Relaxed point defects in Pb5Zr3Ti2O15 (Cm)

Each is one defect in a periodic cell, named by the atoms that it adds and removes. Nearby atoms may have rearranged, and its site needn't be the most stable one. Unless it was free, the lattice is the bulk crystal's, which may come from another functional.

O in place of one Pb atom (O61Pb19Ti8Zr12, charge +2), loosely relaxed in r2SCAN:
100
Lattice="6.7094 2.8896 6.9401 8.6431 -8.6689 0.0107 10.5767 2.8896 -6.9188" pbc="T T T"
O 15.22 -2.751 -6.079
Pb 14.942 0.018 -5.679
O 17.78 -4.402 -5.381
O 9.283 1.461 -5.358
Ti 13.473 -2.903 -5.1
O 11.554 2.986 -4.727
Pb 11.327 0.01 -4.158
Pb 20.006 -2.873 -4.132
O 13.858 -1.4 -4.061
O 13.983 -4.285 -4.016
O 13.803 1.417 -4.037
Zr 18.21 -5.744 -3.779
O 16.214 -5.915 -3.404
O 16.212 0.052 -3.322
Pb 16.278 -2.912 -2.768
Pb 7.878 0.107 -2.727
Pb 16.229 2.855 -2.748
O 9.937 -4.449 -2.484
O 18.665 -4.188 -2.54
O 9.942 -1.398 -2.523
O 18.852 -1.443 -2.523
O 10.104 1.395 -2.52
Zr 14.342 -5.789 -2.373
Zr 14.293 -0.001 -2.372
O 20.998 -2.932 -1.858
O 12.294 -0.06 -1.891
O 12.375 -5.59 -1.818
Pb 12.322 -2.838 -1.401
Pb 3.498 -0.023 -1.408
Pb 20.83 0.019 -1.394
O 14.795 -1.588 -1.258
Pb 12.247 2.957 -1.324
O 15.086 -4.311 -1.232
O 6.517 -1.476 -1.155
O 6.236 1.336 -1.218
O 14.858 1.558 -1.231
O 14.942 4.309 -1.18
Ti 10.531 -5.798 -0.964
Ti 19.132 -2.834 -0.964
Ti 10.613 0.02 -0.856
O 8.676 -5.944 -0.572
O 17.286 -2.724 -0.608
O 17.256 2.897 -0.588
O 8.71 0.115 -0.523
Pb 8.634 -2.783 -0.095
Pb 17.382 -0.053 -0.035
Pb 8.783 2.856 0.011
Pb 17.238 5.752 -0.004
O 19.552 -4.302 0.12
O 11.002 -1.507 0.141
O 11.114 -7.199 0.179
O 10.906 -4.299 0.23
O 2.341 -1.433 0.156
O 19.659 -1.377 0.19
O 19.587 1.449 0.184
O 11.038 1.515 0.216
Zr 6.633 -5.736 0.376
Zr 15.285 -2.871 0.389
Zr 6.62 0.022 0.383
Zr 15.257 2.835 0.424
O 13.281 -3.121 0.772
O 4.659 -0.095 0.897
O 13.264 3.061 0.917
Pb 13.23 -5.789 1.293
Pb 21.845 -3.022 1.321
O 16.052 -1.419 1.541
O 7.41 -4.282 1.578
O 16.038 -4.344 1.591
O 7.441 -1.425 1.591
O 16.02 1.409 1.599
O 7.282 1.48 1.628
Ti 11.428 -3.069 1.652
Ti 2.829 0.018 1.828
Ti 11.535 2.792 1.914
O 13.365 -0.755 2.15
O 9.648 2.861 2.199
O 9.757 -2.744 2.338
O 18.302 -0.04 2.3
Pb 18.167 -2.996 2.717
Pb 9.362 -0.036 2.705
O 11.903 -4.42 2.831
O 12.251 -1.413 2.789
O 12.017 -7.251 2.917
O 20.475 -4.243 2.877
Zr 7.599 -2.868 3.137
Zr 16.392 -0.048 3.087
O 11.939 1.563 3.141
Zr 16.289 -5.778 3.162
O 14.148 -0.272 3.252
O 14.316 -5.66 3.586
Pb 14.438 -2.9 4.246
O 16.99 -4.296 4.445
O 8.185 -1.325 4.396
O 8.26 1.388 4.411
Zr 12.395 -5.765 4.549
Zr 12.354 0.098 4.612
O 10.485 -0.072 5.17
O 12.924 -4.194 5.687
O 13.192 -1.467 5.658
Ti 8.508 -0.007 5.96

Tl in place of one Pb atom (O60Pb19Ti8TlZr12, charge +1), loosely relaxed in r2SCAN:
100
Lattice="6.7094 2.8896 6.9401 8.6431 -8.6689 0.0107 10.5767 2.8896 -6.9188" pbc="T T T"
O 15.253 -2.978 -6.028
O 9.219 1.46 -5.358
O 18.035 -4.302 -5.228
Ti 13.413 -2.802 -5.073
O 11.641 2.721 -4.721
Pb 20.171 -3.089 -4.155
Pb 11.36 0.052 -4.234
O 13.818 -4.383 -4.07
O 14.116 1.465 -4.059
O 13.842 -1.443 -3.939
Zr 18.147 -5.844 -3.823
O 16.237 -5.678 -3.331
O 16.281 -0.205 -3.342
Pb 16.252 -2.766 -2.774
Pb 7.442 -0.002 -2.828
O 18.744 -1.702 -2.573
O 10.199 -4.316 -2.543
O 10.355 -1.36 -2.534
O 10 1.304 -2.518
Zr 14.334 -5.729 -2.398
O 19.149 -4.555 -2.434
Zr 14.393 0.092 -2.401
O 12.348 -5.811 -1.848
O 21.081 -2.839 -1.785
O 12.46 0.572 -1.797
Pb 12.187 -2.953 -1.442
Pb 3.739 -0.056 -1.404
Pb 21.021 -0.019 -1.325
Tl 11.859 2.719 -1.323
O 14.874 -4.254 -1.175
O 14.877 -1.48 -1.201
O 6.044 -1.311 -1.237
O 6.336 1.416 -1.242
O 15.236 1.436 -1.189
O 15.028 4.242 -1.234
Ti 10.555 -5.83 -0.964
Ti 19.171 -2.874 -0.981
Ti 10.356 -0.049 -1.03
O 8.648 -5.603 -0.582
O 17.311 -2.964 -0.619
O 8.578 -0.192 -0.608
O 17.408 2.961 -0.483
Pb 8.757 -3.124 -0.092
Pb 17.178 -5.671 -0.015
Pb 17.307 0.1 -0.022
O 2.467 -1.416 0.14
O 11.118 -1.388 0.094
O 10.933 -7.211 0.18
O 19.692 -4.369 0.219
O 10.988 -4.268 0.157
O 19.677 -1.509 0.164
O 10.84 1.39 0.234
O 19.712 1.388 0.208
Zr 15.227 2.88 0.323
Zr 6.697 -5.844 0.395
Zr 15.236 -2.833 0.396
Zr 6.668 -0.006 0.386
O 13.21 2.753 0.659
O 4.641 0.167 0.813
O 13.281 -2.903 0.927
Pb 12.893 0.048 1.065
Pb 21.652 -2.821 1.2
Pb 13.253 -5.809 1.305
Pb 4.918 -2.894 1.32
O 7.227 -4.233 1.509
O 7.324 1.512 1.55
O 15.924 -4.364 1.557
O 15.975 -1.385 1.619
O 16.034 1.478 1.603
O 7.039 -1.491 1.692
Ti 11.517 -2.927 1.837
Ti 2.918 -0.044 1.831
Ti 11.419 2.926 1.825
O 9.607 -2.854 2.162
O 18.297 -0.003 2.198
O 9.62 2.971 2.261
Pb 18.067 -2.727 2.753
Pb 9.473 0.012 2.794
O 11.899 -7.189 2.886
O 11.928 -4.329 2.923
O 11.907 -1.403 2.863
O 11.918 1.442 2.856
O 12.057 4.292 2.891
Zr 16.237 0.055 3.144
Zr 16.299 -5.738 3.172
Zr 7.732 -2.951 3.159
O 14.287 -5.763 3.491
O 14.343 0.123 3.755
Pb 14.43 -2.943 4.18
Pb 5.963 0.001 4.162
O 16.684 -4.17 4.439
O 8.136 -1.414 4.442
O 8.153 1.381 4.399
Zr 12.41 -0.049 4.508
Zr 12.433 -5.827 4.561
O 10.391 -0.019 5.01
O 13.09 -4.293 5.723
O 12.863 -1.539 5.746
Ti 8.681 -0.028 6.026
Pb 6.889 2.705 6.895

Tl in place of one Pb atom (O60Pb19Ti8TlZr12, atomic moments summing to 0.9 μB), loosely relaxed in r2SCAN:
100
Lattice="6.7094 2.8896 6.9401 8.6431 -8.6689 0.0107 10.5767 2.8896 -6.9188" pbc="T T T"
O 15.234 -2.893 -6.07
Pb 15.143 0.011 -5.621
O 17.908 -4.38 -5.36
O 9.274 1.48 -5.364
Ti 13.42 -2.872 -5.106
O 11.591 2.897 -4.718
O 13.883 -4.346 -4.061
Pb 20.024 -2.903 -4.146
O 13.896 -1.425 -4.054
Pb 11.37 0.012 -4.149
O 13.904 1.431 -4.055
Zr 18.196 -5.778 -3.782
O 16.212 -5.78 -3.408
O 16.232 -0.011 -3.403
Pb 7.688 -0.019 -2.761
Pb 16.335 -2.875 -2.749
O 10.12 -4.396 -2.533
O 18.766 -4.263 -2.523
O 18.767 -1.532 -2.524
O 10.104 -1.351 -2.534
O 10.132 1.381 -2.528
Zr 14.336 -5.776 -2.395
Zr 14.339 0.01 -2.391
O 12.364 -5.773 -1.874
O 21.021 -2.903 -1.861
O 12.373 0.001 -1.864
Pb 12.228 -2.885 -1.388
Pb 3.618 -0.007 -1.385
Pb 20.893 0 -1.366
Pb 12.201 2.892 -1.402
O 14.953 -4.273 -1.224
O 14.952 -1.514 -1.239
O 6.3 -1.378 -1.249
O 6.29 1.37 -1.249
O 14.976 1.507 -1.221
O 14.982 4.275 -1.225
Ti 10.538 -5.784 -0.953
Ti 19.166 -2.884 -0.953
Ti 10.52 0.004 -0.956
O 8.676 -5.762 -0.581
O 17.313 -2.899 -0.572
O 8.662 0.012 -0.587
O 17.322 2.883 -0.552
Pb 17.307 -5.744 -0.009
Pb 8.677 -2.927 -0.021
Pb 17.32 0.055 0
O 11.031 -7.24 0.153
O 19.66 -4.36 0.158
O 11.018 -4.304 0.154
O 11.02 -1.452 0.154
O 2.375 -1.426 0.159
O 19.686 -1.445 0.165
O 19.665 1.41 0.182
O 11.022 1.462 0.156
Zr 6.654 -5.786 0.365
Zr 15.287 -2.875 0.378
Zr 6.662 0.002 0.363
Zr 15.271 2.895 0.38
O 4.658 -0.012 0.836
O 13.29 -2.883 0.855
O 13.286 2.889 0.866
Pb 13.228 -5.778 1.309
Pb 21.78 -2.871 1.294
Pb 13.148 -0.002 1.284
O 15.954 -4.365 1.577
O 7.315 -4.293 1.563
O 7.31 -1.494 1.562
O 15.95 -1.391 1.575
O 15.969 1.41 1.569
O 7.272 1.515 1.553
Ti 11.488 -2.903 1.813
Ti 2.858 0.002 1.814
Ti 11.48 2.895 1.812
O 9.639 -2.903 2.196
O 18.284 0.005 2.216
O 9.627 2.902 2.189
Pb 18.083 -2.87 2.786
Tl 9.466 -0.01 2.782
O 11.98 -7.206 2.868
O 11.958 -4.351 2.866
O 20.578 -4.312 2.872
O 11.938 -1.423 2.863
O 11.924 1.426 2.868
Zr 7.651 -2.884 3.146
Zr 16.299 -5.786 3.154
Zr 16.264 0.007 3.151
O 14.299 -5.752 3.524
O 14.274 0.027 3.522
Pb 14.43 -2.912 4.182
Pb 5.8 -0.004 4.179
O 16.814 -4.242 4.404
O 8.164 -1.384 4.443
O 8.165 1.372 4.433
Zr 12.411 -5.785 4.537
Zr 12.395 -0.01 4.533
O 10.439 -0.007 5.114
O 13.014 -4.261 5.693
O 13.021 -1.507 5.702
Ti 8.606 -0.006 5.987
Pb 6.769 2.853 6.921

Tl in place of one Pb atom (O120Pb39Ti16TlZr24, charge -1), loosely relaxed in r2SCAN:
200
Lattice="1.9337 11.5586 -6.9294 1.9337 -11.5586 -6.9294 -15.3525 0 -6.9508" pbc="T T T"
Ti -8.642 0.002 -18.986
O -10.492 0.002 -18.604
Pb -10.704 -2.922 -18.004
Pb -10.7 2.928 -18.003
O -8.173 -1.465 -17.938
O -8.174 1.47 -17.939
Pb -5.693 0 -16.602
O -11.962 -4.287 -16.406
O -12.006 -1.568 -16.406
O -12.005 1.573 -16.407
O -11.961 4.293 -16.404
Zr -7.73 -2.884 -16.261
Zr -7.729 2.888 -16.261
O -9.701 -2.957 -15.734
O -1.05 0.002 -15.743
O -9.701 2.961 -15.735
Tl -9.711 0.002 -15.49
Pb -9.849 -5.752 -15.265
Pb -9.849 5.754 -15.267
O -7.103 -4.401 -15.111
O -7.049 -1.405 -15.084
O -7.051 1.408 -15.083
O -7.103 4.405 -15.112
Ti -11.539 -8.669 -14.826
Ti -11.532 -2.864 -14.802
Ti -2.89 0.002 -14.816
Ti -11.529 2.865 -14.8
Ti -11.538 8.671 -14.826
O -4.728 0.004 -14.434
Pb -13.38 -5.755 -13.884
Pb -4.758 -2.867 -13.879
Pb -13.328 0.003 -13.874
Pb -4.758 2.87 -13.879
Pb -13.382 5.758 -13.885
O -11.037 -10.134 -13.717
O -11.041 -7.219 -13.712
O -11.05 -4.38 -13.718
O -2.388 -4.322 -13.713
O -2.385 -1.461 -13.71
O -2.384 1.464 -13.711
O -2.389 4.325 -13.713
O -11.046 4.378 -13.716
O -11.041 7.218 -13.712
O -11.035 10.134 -13.716
O -11.075 -1.501 -13.628
O -11.073 1.498 -13.629
Zr -6.785 -5.77 -13.496
Zr -6.804 0.002 -13.486
Zr -6.783 5.776 -13.498
O -8.772 -5.783 -13.016
O -0.125 -2.893 -13.007
O -0.125 2.896 -13.007
O -8.771 5.78 -13.016
O -8.735 -0.009 -12.881
Pb -8.902 -8.655 -12.578
Pb -8.936 -2.832 -12.59
Pb -0.227 0.003 -12.557
Pb -8.926 2.861 -12.583
Pb -8.901 8.665 -12.577
O -6.102 -7.262 -12.309
O -6.097 -4.284 -12.307
O -6.069 -1.477 -12.305
O 2.53 -1.392 -12.287
O 2.529 1.394 -12.288
O -6.075 1.483 -12.303
O -6.1 4.288 -12.309
O -6.102 7.268 -12.309
Ti -10.575 -5.767 -12.056
Ti -10.561 0.007 -12.067
Ti -10.576 5.776 -12.057
Ti -1.93 -2.888 -12.043
Ti -1.93 2.892 -12.043
O -12.424 -5.78 -11.667
O -3.771 -2.891 -11.658
O -12.428 0.004 -11.657
O -3.773 2.894 -11.66
O -12.423 5.782 -11.667
Pb -3.976 -5.765 -11.086
Pb -12.604 -2.863 -11.098
Pb -3.974 0.002 -11.09
Pb -12.606 2.87 -11.097
Pb -3.973 5.774 -11.085
O -10.109 -7.232 -11.003
O -1.477 -7.208 -11
O -1.471 -4.356 -10.999
O -10.118 -4.306 -11.007
O -10.139 -1.459 -10.98
O -1.465 -1.424 -10.999
O -1.465 1.429 -11
O -10.132 1.464 -10.981
O -10.116 4.312 -11.008
O -1.472 4.36 -11
O -10.109 7.238 -11.005
O -1.477 7.212 -11
Zr -5.795 -8.662 -10.723
Zr -5.798 -2.883 -10.725
Zr 2.868 0.002 -10.689
Zr -5.795 2.889 -10.725
Zr -5.795 8.667 -10.723
O -7.781 -8.652 -10.35
O -7.781 8.657 -10.351
O 0.857 -5.793 -10.342
O -7.78 -2.863 -10.348
O 0.874 0.003 -10.339
O -7.779 2.877 -10.348
O 0.858 5.8 -10.342
Pb -7.657 -5.777 -9.694
Pb 1.03 -2.887 -9.683
Pb -7.662 0.001 -9.699
Pb 1.034 2.891 -9.681
Pb -7.656 5.78 -9.692
O -5.241 -10.187 -9.469
O -5.241 -7.14 -9.47
O -5.241 -4.407 -9.471
O -13.893 -4.24 -9.47
O -13.882 -1.515 -9.47
O -5.236 -1.363 -9.468
O -5.235 1.369 -9.467
O -13.884 1.521 -9.472
O -13.892 4.245 -9.47
O -5.24 4.413 -9.471
O -5.239 7.147 -9.469
O -5.243 10.193 -9.468
Zr -1.015 -5.777 -9.325
Zr -9.662 -2.886 -9.335
Zr -1.008 0.002 -9.328
Zr -9.662 2.891 -9.333
Zr -1.014 5.78 -9.325
O -2.988 -5.778 -8.811
O -11.629 -2.882 -8.806
O -2.977 0.003 -8.803
O -11.629 2.885 -8.807
O -2.986 5.782 -8.81
Pb -3.119 -8.663 -8.317
Pb -3.12 -2.886 -8.323
Pb -11.77 0 -8.334
Pb -3.12 2.888 -8.323
Pb -3.12 8.666 -8.316
O -0.404 -10.048 -8.161
O -0.404 -7.294 -8.164
O -9.032 -4.397 -8.177
O -0.414 -4.273 -8.157
O -0.398 -1.511 -8.168
O -9.043 -1.377 -8.168
O -9.041 1.382 -8.169
O -0.397 1.516 -8.168
O -0.409 4.278 -8.157
O -9.031 4.402 -8.175
O -0.402 7.298 -8.164
O -0.402 10.051 -8.161
Ti -4.832 -5.778 -7.894
Ti -4.831 0.002 -7.895
Ti -4.832 5.781 -7.894
O 1.955 -8.676 -7.498
O -6.683 -5.774 -7.517
O 1.95 -2.914 -7.501
O -6.682 0.002 -7.512
O 1.953 2.915 -7.499
O -6.682 5.78 -7.517
O 1.956 8.679 -7.498
Pb -6.686 -2.89 -6.95
Pb -15.329 0.002 -6.945
Pb -6.687 2.895 -6.95
O -4.328 -4.315 -6.786
O -4.328 -1.458 -6.784
O -4.327 1.462 -6.784
O -4.327 4.319 -6.786
Zr -0.063 -2.881 -6.561
Zr -8.715 0.003 -6.564
Zr -0.063 2.885 -6.561
Zr -0.063 -8.667 -6.548
Zr -0.063 8.671 -6.549
O -2.064 -2.882 -6.08
O -10.706 0.002 -6.086
O -2.063 2.886 -6.08
Pb -2.177 -5.771 -5.637
Pb -2.177 0.003 -5.637
Pb -2.179 5.778 -5.637
O 0.6 -7.179 -5.353
O 0.602 -4.375 -5.371
O -8.039 -1.488 -5.374
O 0.609 -1.399 -5.361
O 0.609 1.403 -5.362
O -8.039 1.494 -5.374
O 0.603 4.379 -5.371
O 0.604 7.183 -5.355
Ti -3.867 -2.886 -5.119
Ti -3.868 2.89 -5.119
O -5.716 -2.886 -4.739
O -5.716 2.89 -4.74
Pb -5.909 0.004 -4.154
O -3.408 -1.424 -4.069
O -3.409 1.428 -4.069
Zr 0.915 -5.758 -3.782
Zr 0.921 0.002 -3.783
Zr 0.914 5.763 -3.781
O -1.072 0.003 -3.414
Pb -0.932 -2.885 -2.748
Pb -0.934 2.887 -2.747
Zr -2.948 0.002 -2.398

One interstitial Tl atom (O60Pb20Ti8TlZr12, charge +3), loosely relaxed in r2SCAN:
101
Lattice="6.7094 2.8896 6.9401 8.6431 -8.6689 0.0107 10.5767 2.8896 -6.9188" pbc="T T T"
O 15.226 -2.915 -6.049
O 17.925 -4.38 -5.395
O 9.197 1.425 -5.293
Ti 13.398 -2.702 -5.149
O 11.59 2.828 -4.738
O 13.75 -4.3 -4.054
Pb 11.467 0.076 -4.148
O 13.865 1.402 -4.079
O 13.907 -1.421 -3.993
Zr 18.251 -5.796 -3.734
O 16.229 0.082 -3.358
O 16.279 -5.622 -3.27
Pb 16.083 -3.04 -2.946
Pb 7.812 -0.028 -2.759
O 18.817 -4.184 -2.636
O 18.861 -1.463 -2.56
O 10.159 -4.43 -2.507
O 10.047 -1.329 -2.504
O 10.103 1.403 -2.471
Zr 14.339 -5.838 -2.424
Zr 14.355 0.016 -2.379
O 12.345 0.031 -1.894
O 12.36 -5.864 -1.833
O 21.033 -2.854 -1.795
Pb 12.384 -2.929 -1.378
Pb 20.973 -0.076 -1.383
Pb 3.699 0.018 -1.43
Pb 12.327 2.903 -1.371
O 14.763 -4.221 -1.275
Ti 19.008 -2.881 -1.298
O 14.862 1.588 -1.253
O 14.841 -1.471 -1.156
O 6.368 -1.4 -1.245
O 6.276 1.36 -1.235
O 14.954 4.342 -1.178
Ti 10.549 -5.745 -0.94
Ti 10.589 -0.007 -0.936
O 17.218 -2.891 -0.761
O 8.683 -5.748 -0.551
O 8.704 -0.018 -0.523
O 17.315 2.803 -0.506
Pb 0.414 -0.015 -0.173
Pb 8.741 -2.723 -0.075
Pb 17.358 -0.088 -0.012
Pb 8.761 2.845 -0.007
O 19.518 -4.322 0.1
O 2.357 -1.435 0.126
O 19.511 -1.411 0.133
O 10.994 -7.301 0.157
O 11.074 -4.368 0.191
O 11.044 -1.489 0.159
O 19.72 1.42 0.2
O 11.043 1.474 0.195
Zr 15.348 -2.911 0.342
Zr 6.659 -5.654 0.369
Zr 6.667 0.018 0.352
Zr 15.32 2.767 0.381
Tl 23.231 -2.889 0.575
O 4.653 -0.103 0.83
O 13.271 2.9 0.827
O 13.333 -2.923 0.905
Pb 13.242 -5.653 1.235
Pb 20.702 -2.872 1.233
Pb 4.641 -2.69 1.272
Pb 13.416 -0.112 1.338
O 16.029 -4.402 1.539
O 7.25 -1.545 1.525
O 16.027 -1.464 1.6
O 15.749 1.285 1.602
O 7.27 1.457 1.597
O 7.352 -4.349 1.678
Ti 11.49 -2.829 1.809
Ti 2.864 0.01 1.82
Ti 11.516 2.709 1.805
O 9.634 -2.866 2.167
O 18.249 0.181 2.191
O 9.657 2.729 2.233
Pb 9.478 -5.625 2.518
Pb 9.507 0.032 2.788
O 11.962 -7.217 2.872
O 11.891 -4.35 2.857
O 20.506 -4.351 2.877
Pb 17.933 -2.948 2.861
O 11.942 -1.435 2.898
O 12.032 1.385 2.898
Zr 16.261 -5.825 3.137
Zr 7.629 -2.83 3.138
Zr 16.335 0.012 3.191
O 14.271 -5.697 3.484
O 14.325 -0.127 3.57
Pb 14.448 -2.918 4.184
Pb 5.871 0.001 4.185
Zr 12.349 -5.778 4.397
O 16.771 -4.265 4.409
O 8.173 -1.331 4.415
Zr 12.432 -0.007 4.549
O 8.098 1.369 4.458
O 10.436 0.05 5.05
O 12.974 -4.288 5.722
O 12.967 -1.534 5.725
Ti 8.623 -0.046 5.973
